Relaxed structures from a DFT study of the reaction H* + H* → H2(g) (recombinative desorption) at the two atoms of one dimer (Si-H and Si-H) on otherwise clean Si(001)-2×1, with one Sb atom just under the site

They can include metastable forms and reference structures, such as a clean host or a free molecule. Learned potentials proposed many of the starting structures, and made any amorphous part.

A slab (H34SbSi111, net moment 1 μB), relaxed in r2SCAN+rVV10 with the first 64 atoms held:
146
Lattice="15.3748 0 0 0 15.3748 0 0 0 22.5" pbc="T T F"
H 1.922 0.789 6
H 5.766 0.789 6
H 9.609 0.789 6
H 13.453 0.789 6
H 1.922 3.055 6
H 5.766 3.055 6
H 9.609 3.055 6
H 13.453 3.055 6
H 1.922 4.633 6
H 5.766 4.633 6
H 9.609 4.633 6
H 13.453 4.633 6
H 1.922 6.899 6
H 5.766 6.899 6
H 9.609 6.899 6
H 13.453 6.899 6
H 1.922 8.476 6
H 5.766 8.476 6
H 9.609 8.476 6
H 13.453 8.476 6
H 1.922 10.742 6
H 5.766 10.742 6
H 9.609 10.742 6
H 13.453 10.742 6
H 1.922 12.32 6
H 5.766 12.32 6
H 9.609 12.32 6
H 13.453 12.32 6
H 1.922 14.586 6
H 5.766 14.586 6
H 9.609 14.586 6
H 13.453 14.586 6
Si 1.922 1.922 6.968
Si 5.766 1.922 6.968
Si 9.609 1.922 6.968
Si 13.453 1.922 6.968
Si 1.922 5.766 6.968
Si 5.766 5.766 6.968
Si 9.609 5.766 6.968
Si 13.453 5.766 6.968
Si 1.922 9.609 6.968
Si 5.766 9.609 6.968
Si 9.609 9.609 6.968
Si 13.453 9.609 6.968
Si 1.922 13.453 6.968
Si 5.766 13.453 6.968
Si 9.609 13.453 6.968
Si 13.453 13.453 6.968
Si 0 1.922 8.327
Si 3.844 1.922 8.327
Si 7.687 1.922 8.327
Si 11.531 1.922 8.327
Si 0 5.766 8.327
Si 3.844 5.766 8.327
Si 7.687 5.766 8.327
Si 11.531 5.766 8.327
Si 0 9.609 8.327
Si 3.844 9.609 8.327
Si 7.687 9.609 8.327
Si 11.531 9.609 8.327
Si 0 13.453 8.327
Si 3.844 13.453 8.327
Si 7.687 13.453 8.327
Si 11.531 13.453 8.327
Si 3.915 0.001 9.685
Si 7.68 -0.001 9.691
Si 11.589 0.001 9.689
Si 15.36 0 9.688
Si 3.856 3.839 9.681
Si 7.641 3.848 9.693
Si 11.555 3.841 9.683
Si 15.311 3.842 9.679
Si 3.888 7.692 9.673
Si 7.657 7.686 9.677
Si 11.581 7.687 9.684
Si 15.345 7.688 9.682
Si 3.868 11.53 9.688
Si 7.634 11.529 9.688
Si 11.55 11.531 9.682
Si 15.32 11.534 9.676
Si 1.959 0.001 10.94
Si 1.888 3.836 10.939
Si 1.937 7.691 10.937
Si 9.616 7.693 10.938
Si 1.896 11.533 10.94
Si 9.64 0.009 10.966
Si 9.602 3.827 10.959
Si 9.592 11.526 10.951
Si 5.802 0.006 11.148
Si 13.481 0.003 11.144
Si 5.735 3.815 11.131
Si 13.431 3.835 11.141
Si 5.773 7.72 11.122
Si 13.467 7.682 11.142
Si 5.746 11.532 11.149
Si 13.435 11.543 11.125
Si 9.699 5.768 12.233
Si 1.931 1.919 12.275
Si 9.644 1.922 12.308
Si 1.887 5.765 12.254
Si 1.922 9.61 12.266
Si 9.586 9.602 12.265
Si 9.612 13.447 12.279
Si 1.929 13.454 12.267
Si 5.617 5.776 12.463
Si 13.449 5.757 12.549
Si 13.472 9.623 12.521
Si 13.457 13.453 12.548
Si 5.795 1.916 12.579
Si 13.452 1.919 12.558
Si 5.772 9.615 12.569
Si 5.775 13.457 12.557
Si 11.441 9.593 13.746
Si 3.751 1.811 13.809
Si 11.437 1.861 13.818
Si 0.108 2.029 13.802
Si 7.832 2.018 13.839
Si 0.093 5.651 13.804
Si 11.429 5.749 13.807
Si 3.672 5.879 13.8
Si 3.733 9.501 13.803
Si 0.106 9.722 13.8
Si 7.82 9.71 13.803
Si 0.111 13.35 13.798
Si 7.8 13.351 13.814
Si 3.744 13.561 13.805
Si 11.437 13.571 13.814
Sb 7.767 5.654 13.917
Si 0.998 0.003 14.535
Si 2.839 3.828 14.538
Si 0.978 7.687 14.531
Si 2.856 11.534 14.538
Si 10.502 11.576 14.539
Si 8.711 15.363 14.523
Si 10.726 3.801 14.913
Si 10.838 7.703 15.01
Si 8.445 7.847 15.087
Si 10.924 0.015 15.237
Si 0.618 3.838 15.268
Si 3.199 7.693 15.271
Si 0.631 11.537 15.256
Si 8.291 11.535 15.261
Si 3.22 15.373 15.267
Si 8.383 3.659 15.519
H 11.41 7.731 16.386
H 7.929 7.81 16.484

A slab (H32SbSi111, net moment 1 μB), relaxed in r2SCAN+rVV10 with the first 64 atoms held:
144
Lattice="15.3748 0 0 0 15.3748 0 0 0 22.5" pbc="T T F"
H 1.922 0.789 6
H 5.766 0.789 6
H 9.609 0.789 6
H 13.453 0.789 6
H 1.922 3.055 6
H 5.766 3.055 6
H 9.609 3.055 6
H 13.453 3.055 6
H 1.922 4.633 6
H 5.766 4.633 6
H 9.609 4.633 6
H 13.453 4.633 6
H 1.922 6.899 6
H 5.766 6.899 6
H 9.609 6.899 6
H 13.453 6.899 6
H 1.922 8.476 6
H 5.766 8.476 6
H 9.609 8.476 6
H 13.453 8.476 6
H 1.922 10.742 6
H 5.766 10.742 6
H 9.609 10.742 6
H 13.453 10.742 6
H 1.922 12.32 6
H 5.766 12.32 6
H 9.609 12.32 6
H 13.453 12.32 6
H 1.922 14.586 6
H 5.766 14.586 6
H 9.609 14.586 6
H 13.453 14.586 6
Si 1.922 1.922 6.968
Si 5.766 1.922 6.968
Si 9.609 1.922 6.968
Si 13.453 1.922 6.968
Si 1.922 5.766 6.968
Si 5.766 5.766 6.968
Si 9.609 5.766 6.968
Si 13.453 5.766 6.968
Si 1.922 9.609 6.968
Si 5.766 9.609 6.968
Si 9.609 9.609 6.968
Si 13.453 9.609 6.968
Si 1.922 13.453 6.968
Si 5.766 13.453 6.968
Si 9.609 13.453 6.968
Si 13.453 13.453 6.968
Si 0 1.922 8.327
Si 3.844 1.922 8.327
Si 7.687 1.922 8.327
Si 11.531 1.922 8.327
Si 0 5.766 8.327
Si 3.844 5.766 8.327
Si 7.687 5.766 8.327
Si 11.531 5.766 8.327
Si 0 9.609 8.327
Si 3.844 9.609 8.327
Si 7.687 9.609 8.327
Si 11.531 9.609 8.327
Si 0 13.453 8.327
Si 3.844 13.453 8.327
Si 7.687 13.453 8.327
Si 11.531 13.453 8.327
Si 3.912 0 9.683
Si 7.677 -0.001 9.69
Si 11.587 0.001 9.689
Si 15.357 0 9.689
Si 3.858 3.84 9.683
Si 7.639 3.849 9.692
Si 11.559 3.84 9.679
Si 15.313 3.842 9.679
Si 3.89 7.691 9.675
Si 7.656 7.686 9.681
Si 11.574 7.687 9.687
Si 15.346 7.688 9.684
Si 3.873 11.529 9.69
Si 7.633 11.528 9.686
Si 11.555 11.533 9.677
Si 15.324 11.534 9.676
Si 1.957 0.001 10.941
Si 1.89 3.836 10.939
Si 9.606 3.824 10.949
Si 1.938 7.691 10.939
Si 1.9 11.532 10.94
Si 9.597 11.531 10.939
Si 9.638 0.008 10.962
Si 9.612 7.694 10.951
Si 5.798 0.003 11.145
Si 13.478 0.003 11.146
Si 5.736 3.819 11.138
Si 13.432 3.835 11.139
Si 5.771 7.717 11.129
Si 13.463 7.684 11.14
Si 13.437 11.547 11.122
Si 5.751 11.523 11.156
Si 9.66 5.758 12.244
Si 1.927 1.92 12.275
Si 9.636 1.922 12.3
Si 1.885 5.764 12.254
Si 1.927 9.611 12.268
Si 9.559 9.616 12.27
Si 9.608 13.448 12.276
Si 1.928 13.453 12.267
Si 5.627 5.775 12.481
Si 13.455 5.76 12.544
Si 13.484 9.625 12.516
Si 5.788 1.914 12.572
Si 13.449 1.921 12.559
Si 5.789 9.607 12.586
Si 5.772 13.454 12.552
Si 13.455 13.451 12.552
Si 3.748 1.81 13.809
Si 11.428 1.856 13.812
Si 0.105 2.029 13.803
Si 7.822 2.023 13.828
Si 0.093 5.649 13.807
Si 11.439 5.714 13.815
Si 3.671 5.876 13.802
Si 3.74 9.498 13.806
Si 7.829 9.638 13.843
Si 11.461 9.644 13.756
Si 0.112 9.726 13.803
Si 0.111 13.348 13.798
Si 7.794 13.342 13.81
Si 3.743 13.558 13.804
Si 11.43 13.567 13.813
Sb 7.761 5.715 13.963
Si 0.996 0.002 14.534
Si 2.835 3.827 14.539
Si 0.975 7.687 14.532
Si 2.859 11.53 14.54
Si 10.455 11.588 14.546
Si 8.696 15.362 14.514
Si 10.472 7.708 14.56
Si 10.671 3.786 14.903
Si 10.909 0.013 15.229
Si 0.614 3.836 15.272
Si 3.193 7.691 15.271
Si 0.633 11.538 15.261
Si 8.249 11.515 15.259
Si 3.218 15.37 15.264
Si 8.299 7.858 15.376
Si 8.335 3.666 15.509

A slab (H34SbSi111, net moment 1 μB), relaxed in r2SCAN+rVV10 with the first 64 atoms held:
146
Lattice="15.3748 0 0 0 15.3748 0 0 0 22.5" pbc="T T F"
H 1.922 0.789 6
H 5.766 0.789 6
H 9.609 0.789 6
H 13.453 0.789 6
H 1.922 3.055 6
H 5.766 3.055 6
H 9.609 3.055 6
H 13.453 3.055 6
H 1.922 4.633 6
H 5.766 4.633 6
H 9.609 4.633 6
H 13.453 4.633 6
H 1.922 6.899 6
H 5.766 6.899 6
H 9.609 6.899 6
H 13.453 6.899 6
H 1.922 8.476 6
H 5.766 8.476 6
H 9.609 8.476 6
H 13.453 8.476 6
H 1.922 10.742 6
H 5.766 10.742 6
H 9.609 10.742 6
H 13.453 10.742 6
H 1.922 12.32 6
H 5.766 12.32 6
H 9.609 12.32 6
H 13.453 12.32 6
H 1.922 14.586 6
H 5.766 14.586 6
H 9.609 14.586 6
H 13.453 14.586 6
Si 1.922 1.922 6.968
Si 5.766 1.922 6.968
Si 9.609 1.922 6.968
Si 13.453 1.922 6.968
Si 1.922 5.766 6.968
Si 5.766 5.766 6.968
Si 9.609 5.766 6.968
Si 13.453 5.766 6.968
Si 1.922 9.609 6.968
Si 5.766 9.609 6.968
Si 9.609 9.609 6.968
Si 13.453 9.609 6.968
Si 1.922 13.453 6.968
Si 5.766 13.453 6.968
Si 9.609 13.453 6.968
Si 13.453 13.453 6.968
Si 0 1.922 8.327
Si 3.844 1.922 8.327
Si 7.687 1.922 8.327
Si 11.531 1.922 8.327
Si 0 5.766 8.327
Si 3.844 5.766 8.327
Si 7.687 5.766 8.327
Si 11.531 5.766 8.327
Si 0 9.609 8.327
Si 3.844 9.609 8.327
Si 7.687 9.609 8.327
Si 11.531 9.609 8.327
Si 0 13.453 8.327
Si 3.844 13.453 8.327
Si 7.687 13.453 8.327
Si 11.531 13.453 8.327
Si 3.862 0.001 9.691
Si 7.63 0.001 9.69
Si 11.551 0 9.688
Si 15.324 -0.001 9.683
Si 3.878 3.838 9.676
Si 7.666 3.846 9.686
Si 11.583 3.843 9.69
Si 15.347 3.843 9.681
Si 3.844 7.691 9.676
Si 7.634 7.684 9.68
Si 11.57 7.689 9.673
Si 15.32 7.688 9.681
Si 3.899 11.532 9.684
Si 7.674 11.531 9.689
Si 11.591 11.53 9.686
Si 15.362 11.532 9.683
Si 1.93 3.838 10.948
Si 9.602 7.705 10.921
Si 1.899 0 10.956
Si 9.623 3.833 10.964
Si 1.892 7.695 10.955
Si 1.949 11.535 10.951
Si 9.638 11.528 10.956
Si 9.585 15.371 10.954
Si 5.772 3.806 11.117
Si 13.474 3.844 11.144
Si 5.73 7.717 11.115
Si 13.438 7.691 11.142
Si 5.792 11.539 11.137
Si 13.486 11.535 11.135
Si 13.435 15.37 11.135
Si 5.743 15.373 11.151
Si 9.723 5.789 12.221
Si 1.922 1.923 12.278
Si 9.624 1.913 12.298
Si 1.881 5.763 12.259
Si 1.925 9.616 12.277
Si 9.659 9.6 12.264
Si 1.929 13.453 12.279
Si 9.624 13.451 12.287
Si 5.561 5.76 12.438
Si 13.474 1.913 12.539
Si 13.455 5.767 12.549
Si 5.743 9.617 12.548
Si 13.468 9.62 12.54
Si 13.47 13.453 12.546
Si 5.757 1.918 12.573
Si 5.765 13.45 12.56
Si 7.807 9.618 13.742
Si 7.796 1.735 13.817
Si 0.111 1.813 13.808
Si 3.726 2.029 13.814
Si 11.46 1.997 13.803
Si 3.652 5.648 13.815
Si 11.434 5.717 13.813
Si 0.093 5.865 13.805
Si 0.11 9.514 13.8
Si 3.728 9.725 13.817
Si 11.443 9.681 13.784
Si 3.739 13.347 13.811
Si 11.451 13.35 13.805
Si 0.115 13.558 13.805
Si 7.798 13.56 13.808
Sb 7.732 5.776 13.879
Si 0.973 3.839 14.542
Si 2.832 7.702 14.528
Si 0.989 11.535 14.539
Si 8.753 11.586 14.531
Si 2.859 15.372 14.537
Si 10.569 15.359 14.563
Si 8.855 3.609 14.657
Si 10.955 7.716 14.986
Si 8.569 7.883 15.124
Si 10.963 11.515 15.238
Si 3.196 3.834 15.288
Si 11.071 3.844 15.268
Si 0.616 7.691 15.25
Si 3.212 11.539 15.275
Si 8.338 15.332 15.286
Si 0.636 15.371 15.262
H 11.48 7.706 16.383
H 7.985 7.841 16.493

A slab (H34SbSi111, net moment 1 μB), relaxed in r2SCAN+rVV10 with the first 64 atoms held:
146
Lattice="15.3748 0 0 0 15.3748 0 0 0 22.5" pbc="T T F"
H 1.922 0.789 6
H 5.766 0.789 6
H 9.609 0.789 6
H 13.453 0.789 6
H 1.922 3.055 6
H 5.766 3.055 6
H 9.609 3.055 6
H 13.453 3.055 6
H 1.922 4.633 6
H 5.766 4.633 6
H 9.609 4.633 6
H 13.453 4.633 6
H 1.922 6.899 6
H 5.766 6.899 6
H 9.609 6.899 6
H 13.453 6.899 6
H 1.922 8.476 6
H 5.766 8.476 6
H 9.609 8.476 6
H 13.453 8.476 6
H 1.922 10.742 6
H 5.766 10.742 6
H 9.609 10.742 6
H 13.453 10.742 6
H 1.922 12.32 6
H 5.766 12.32 6
H 9.609 12.32 6
H 13.453 12.32 6
H 1.922 14.586 6
H 5.766 14.586 6
H 9.609 14.586 6
H 13.453 14.586 6
Si 1.922 1.922 6.968
Si 5.766 1.922 6.968
Si 9.609 1.922 6.968
Si 13.453 1.922 6.968
Si 1.922 5.766 6.968
Si 5.766 5.766 6.968
Si 9.609 5.766 6.968
Si 13.453 5.766 6.968
Si 1.922 9.609 6.968
Si 5.766 9.609 6.968
Si 9.609 9.609 6.968
Si 13.453 9.609 6.968
Si 1.922 13.453 6.968
Si 5.766 13.453 6.968
Si 9.609 13.453 6.968
Si 13.453 13.453 6.968
Si 0 1.922 8.327
Si 3.844 1.922 8.327
Si 7.687 1.922 8.327
Si 11.531 1.922 8.327
Si 0 5.766 8.327
Si 3.844 5.766 8.327
Si 7.687 5.766 8.327
Si 11.531 5.766 8.327
Si 0 9.609 8.327
Si 3.844 9.609 8.327
Si 7.687 9.609 8.327
Si 11.531 9.609 8.327
Si 0 13.453 8.327
Si 3.844 13.453 8.327
Si 7.687 13.453 8.327
Si 11.531 13.453 8.327
Si 3.869 0.002 9.694
Si 7.636 0.002 9.691
Si 15.314 -0.001 9.681
Si 3.89 3.838 9.674
Si 7.673 3.845 9.688
Si 11.585 3.843 9.69
Si 15.343 3.842 9.684
Si 3.849 7.691 9.678
Si 7.638 7.684 9.683
Si 11.563 7.688 9.677
Si 15.308 7.689 9.679
Si 3.906 11.532 9.68
Si 7.675 11.53 9.685
Si 11.591 11.53 9.684
Si 15.357 11.532 9.684
Si 11.547 15.373 9.688
Si 1.894 0.002 10.942
Si 1.938 3.838 10.936
Si 1.885 7.692 10.94
Si 9.6 7.686 10.936
Si 1.953 11.534 10.938
Si 9.587 0.008 10.961
Si 9.63 3.823 10.964
Si 9.637 11.523 10.951
Si 13.43 0 11.136
Si 5.777 3.81 11.121
Si 5.734 7.715 11.118
Si 13.431 7.686 11.145
Si 5.794 11.542 11.134
Si 13.482 11.535 11.14
Si 5.751 0.012 11.157
Si 13.472 3.842 11.151
Si 9.731 5.766 12.235
Si 1.924 1.924 12.273
Si 9.609 1.914 12.312
Si 1.883 5.763 12.253
Si 1.924 9.614 12.267
Si 9.661 9.596 12.262
Si 9.62 13.448 12.274
Si 1.928 13.454 12.267
Si 5.598 5.762 12.452
Si 5.752 9.622 12.544
Si 13.454 9.617 12.544
Si 13.455 13.457 12.548
Si 5.79 1.928 12.591
Si 13.446 1.911 12.551
Si 13.431 5.766 12.559
Si 5.773 13.456 12.554
Si 7.811 9.619 13.746
Si 0.1 1.812 13.801
Si 7.834 1.841 13.838
Si 3.74 2.039 13.808
Si 11.441 2.047 13.831
Si 3.666 5.652 13.805
Si 11.423 5.686 13.84
Si 0.085 5.867 13.798
Si 0.104 9.508 13.797
Si 3.733 9.73 13.812
Si 11.433 9.681 13.798
Si 3.743 13.352 13.803
Si 11.432 13.369 13.807
Si 0.109 13.56 13.799
Si 7.799 13.577 13.811
Sb 7.763 5.72 13.891
Si 2.858 0.007 14.537
Si 10.541 0.022 14.539
Si 0.979 3.84 14.54
Si 2.832 7.704 14.532
Si 0.994 11.534 14.537
Si 8.749 11.596 14.529
Si 10.936 7.706 14.983
Si 8.675 3.641 15.113
Si 8.545 7.857 15.107
Si 0.613 7.688 15.25
Si 10.956 11.528 15.238
Si 8.32 15.372 15.25
Si 0.635 0 15.255
Si 3.203 3.84 15.281
Si 11.058 3.85 15.334
Si 3.219 11.544 15.271
H 11.45 7.71 16.385
H 7.966 7.841 16.479

A slab (H32SbSi111, net moment 1 μB), relaxed in r2SCAN+rVV10 with the first 64 atoms held:
144
Lattice="15.3748 0 0 0 15.3748 0 0 0 22.5" pbc="T T F"
H 1.922 0.789 6
H 5.766 0.789 6
H 9.609 0.789 6
H 13.453 0.789 6
H 1.922 3.055 6
H 5.766 3.055 6
H 9.609 3.055 6
H 13.453 3.055 6
H 1.922 4.633 6
H 5.766 4.633 6
H 9.609 4.633 6
H 13.453 4.633 6
H 1.922 6.899 6
H 5.766 6.899 6
H 9.609 6.899 6
H 13.453 6.899 6
H 1.922 8.476 6
H 5.766 8.476 6
H 9.609 8.476 6
H 13.453 8.476 6
H 1.922 10.742 6
H 5.766 10.742 6
H 9.609 10.742 6
H 13.453 10.742 6
H 1.922 12.32 6
H 5.766 12.32 6
H 9.609 12.32 6
H 13.453 12.32 6
H 1.922 14.586 6
H 5.766 14.586 6
H 9.609 14.586 6
H 13.453 14.586 6
Si 1.922 1.922 6.968
Si 5.766 1.922 6.968
Si 9.609 1.922 6.968
Si 13.453 1.922 6.968
Si 1.922 5.766 6.968
Si 5.766 5.766 6.968
Si 9.609 5.766 6.968
Si 13.453 5.766 6.968
Si 1.922 9.609 6.968
Si 5.766 9.609 6.968
Si 9.609 9.609 6.968
Si 13.453 9.609 6.968
Si 1.922 13.453 6.968
Si 5.766 13.453 6.968
Si 9.609 13.453 6.968
Si 13.453 13.453 6.968
Si 0 1.922 8.327
Si 3.844 1.922 8.327
Si 7.687 1.922 8.327
Si 11.531 1.922 8.327
Si 0 5.766 8.327
Si 3.844 5.766 8.327
Si 7.687 5.766 8.327
Si 11.531 5.766 8.327
Si 0 9.609 8.327
Si 3.844 9.609 8.327
Si 7.687 9.609 8.327
Si 11.531 9.609 8.327
Si 0 13.453 8.327
Si 3.844 13.453 8.327
Si 7.687 13.453 8.327
Si 11.531 13.453 8.327
Si 3.866 0.001 9.691
Si 7.634 0.002 9.69
Si 11.548 -0.001 9.685
Si 15.313 0 9.681
Si 3.892 3.839 9.675
Si 7.67 3.847 9.688
Si 11.587 3.843 9.687
Si 15.345 3.843 9.684
Si 3.851 7.691 9.679
Si 7.631 7.685 9.686
Si 11.555 7.69 9.68
Si 15.309 7.689 9.679
Si 3.912 11.53 9.682
Si 7.676 11.528 9.686
Si 11.598 11.53 9.68
Si 15.364 11.532 9.683
Si 1.892 0.003 10.942
Si 1.939 3.84 10.936
Si 1.886 7.693 10.94
Si 9.591 7.691 10.944
Si 1.958 11.535 10.939
Si 9.646 11.523 10.941
Si 9.588 0.006 10.955
Si 9.633 3.821 10.957
Si 13.428 0.002 11.136
Si 5.778 3.811 11.127
Si 13.472 3.843 11.148
Si 5.73 7.713 11.129
Si 13.427 7.69 11.14
Si 5.799 11.529 11.143
Si 13.488 11.539 11.135
Si 5.746 0.006 11.152
Si 9.692 5.764 12.241
Si 1.917 1.925 12.272
Si 9.602 1.912 12.303
Si 1.88 5.765 12.254
Si 1.927 9.614 12.267
Si 9.63 9.604 12.277
Si 9.619 13.445 12.263
Si 1.926 13.455 12.269
Si 13.442 1.915 12.549
Si 5.606 5.758 12.468
Si 13.465 9.619 12.538
Si 5.77 13.45 12.55
Si 13.453 13.457 12.546
Si 5.779 1.921 12.583
Si 13.438 5.773 12.551
Si 5.774 9.614 12.568
Si 0.094 1.812 13.8
Si 7.82 1.828 13.822
Si 3.732 2.035 13.806
Si 11.43 2.045 13.821
Si 3.663 5.648 13.807
Si 11.432 5.667 13.835
Si 0.085 5.87 13.802
Si 0.11 9.509 13.799
Si 7.817 9.525 13.809
Si 3.738 9.723 13.811
Si 11.456 9.746 13.807
Si 3.742 13.348 13.805
Si 11.427 13.363 13.797
Si 0.106 13.561 13.801
Si 7.8 13.552 13.792
Sb 7.757 5.799 13.927
Si 2.852 0.002 14.535
Si 10.539 0.016 14.525
Si 0.97 3.838 14.542
Si 2.828 7.701 14.533
Si 10.589 7.727 14.537
Si 0.994 11.536 14.538
Si 8.706 11.548 14.524
Si 8.62 3.661 15.062
Si 8.323 15.356 15.229
Si 0.628 0 15.258
Si 3.193 3.837 15.281
Si 11.001 3.84 15.331
Si 0.61 7.689 15.256
Si 3.218 11.537 15.268
Si 10.923 11.553 15.265
Si 8.401 7.859 15.423

A slab (H32SbSi111, net moment 1 μB), relaxed in r2SCAN+rVV10 with the first 64 atoms held:
144
Lattice="15.3748 0 0 0 15.3748 0 0 0 22.5" pbc="T T F"
H 1.922 0.789 6
H 5.766 0.789 6
H 9.609 0.789 6
H 13.453 0.789 6
H 1.922 3.055 6
H 5.766 3.055 6
H 9.609 3.055 6
H 13.453 3.055 6
H 1.922 4.633 6
H 5.766 4.633 6
H 9.609 4.633 6
H 13.453 4.633 6
H 1.922 6.899 6
H 5.766 6.899 6
H 9.609 6.899 6
H 13.453 6.899 6
H 1.922 8.476 6
H 5.766 8.476 6
H 9.609 8.476 6
H 13.453 8.476 6
H 1.922 10.742 6
H 5.766 10.742 6
H 9.609 10.742 6
H 13.453 10.742 6
H 1.922 12.32 6
H 5.766 12.32 6
H 9.609 12.32 6
H 13.453 12.32 6
H 1.922 14.586 6
H 5.766 14.586 6
H 9.609 14.586 6
H 13.453 14.586 6
Si 1.922 1.922 6.968
Si 5.766 1.922 6.968
Si 9.609 1.922 6.968
Si 13.453 1.922 6.968
Si 1.922 5.766 6.968
Si 5.766 5.766 6.968
Si 9.609 5.766 6.968
Si 13.453 5.766 6.968
Si 1.922 9.609 6.968
Si 5.766 9.609 6.968
Si 9.609 9.609 6.968
Si 13.453 9.609 6.968
Si 1.922 13.453 6.968
Si 5.766 13.453 6.968
Si 9.609 13.453 6.968
Si 13.453 13.453 6.968
Si 0 1.922 8.327
Si 3.844 1.922 8.327
Si 7.687 1.922 8.327
Si 11.531 1.922 8.327
Si 0 5.766 8.327
Si 3.844 5.766 8.327
Si 7.687 5.766 8.327
Si 11.531 5.766 8.327
Si 0 9.609 8.327
Si 3.844 9.609 8.327
Si 7.687 9.609 8.327
Si 11.531 9.609 8.327
Si 0 13.453 8.327
Si 3.844 13.453 8.327
Si 7.687 13.453 8.327
Si 11.531 13.453 8.327
Si 3.914 0.001 9.684
Si 7.679 0.001 9.689
Si 11.591 0 9.686
Si 15.365 -0.001 9.683
Si 3.852 3.84 9.678
Si 7.639 3.846 9.688
Si 11.558 3.841 9.679
Si 15.312 3.842 9.679
Si 3.887 7.692 9.673
Si 7.669 7.686 9.684
Si 11.58 7.688 9.69
Si 15.345 7.689 9.682
Si 3.862 11.531 9.687
Si 7.633 11.53 9.688
Si 11.548 11.53 9.685
Si 15.315 11.532 9.679
Si 1.959 0 10.942
Si 1.888 3.839 10.941
Si 9.601 3.823 10.949
Si 1.936 7.694 10.938
Si 1.892 11.534 10.943
Si 9.641 0.003 10.96
Si 9.623 7.703 10.966
Si 9.587 11.535 10.954
Si 5.801 0.005 11.145
Si 5.732 3.816 11.125
Si 13.43 3.839 11.139
Si 5.777 7.721 11.118
Si 13.472 7.686 11.144
Si 5.741 11.537 11.144
Si 13.43 11.534 11.133
Si 13.489 15.367 11.133
Si 9.703 5.752 12.236
Si 1.933 1.92 12.271
Si 9.638 1.92 12.294
Si 1.883 5.768 12.253
Si 1.92 9.611 12.268
Si 9.616 9.621 12.295
Si 1.928 13.455 12.271
Si 9.617 13.453 12.278
Si 13.471 1.911 12.535
Si 5.594 5.777 12.453
Si 13.45 5.758 12.548
Si 13.459 9.617 12.539
Si 13.459 13.449 12.545
Si 5.784 1.919 12.571
Si 5.761 9.616 12.56
Si 5.772 13.459 12.552
Si 3.747 1.813 13.813
Si 11.466 1.792 13.799
Si 0.114 2.021 13.796
Si 7.827 1.998 13.815
Si 0.091 5.655 13.804
Si 11.44 5.839 13.821
Si 3.663 5.882 13.804
Si 3.73 9.503 13.805
Si 11.447 9.526 13.805
Si 0.103 9.719 13.801
Si 7.789 9.792 13.812
Si 0.109 13.343 13.801
Si 7.8 13.354 13.798
Si 11.438 13.549 13.798
Si 3.744 13.562 13.804
Sb 7.741 5.662 13.918
Si 2.835 3.829 14.539
Si 0.974 7.687 14.537
Si 2.857 11.536 14.538
Si 10.546 11.541 14.528
Si 0.994 15.368 14.537
Si 8.708 15.353 14.51
Si 10.626 3.794 14.576
Si 8.798 7.879 14.602
Si 0.614 3.836 15.261
Si 3.198 7.697 15.276
Si 11.007 7.7 15.28
Si 0.632 11.531 15.261
Si 8.326 11.574 15.28
Si 3.218 15.372 15.267
Si 10.921 15.359 15.254
Si 8.432 3.64 15.464
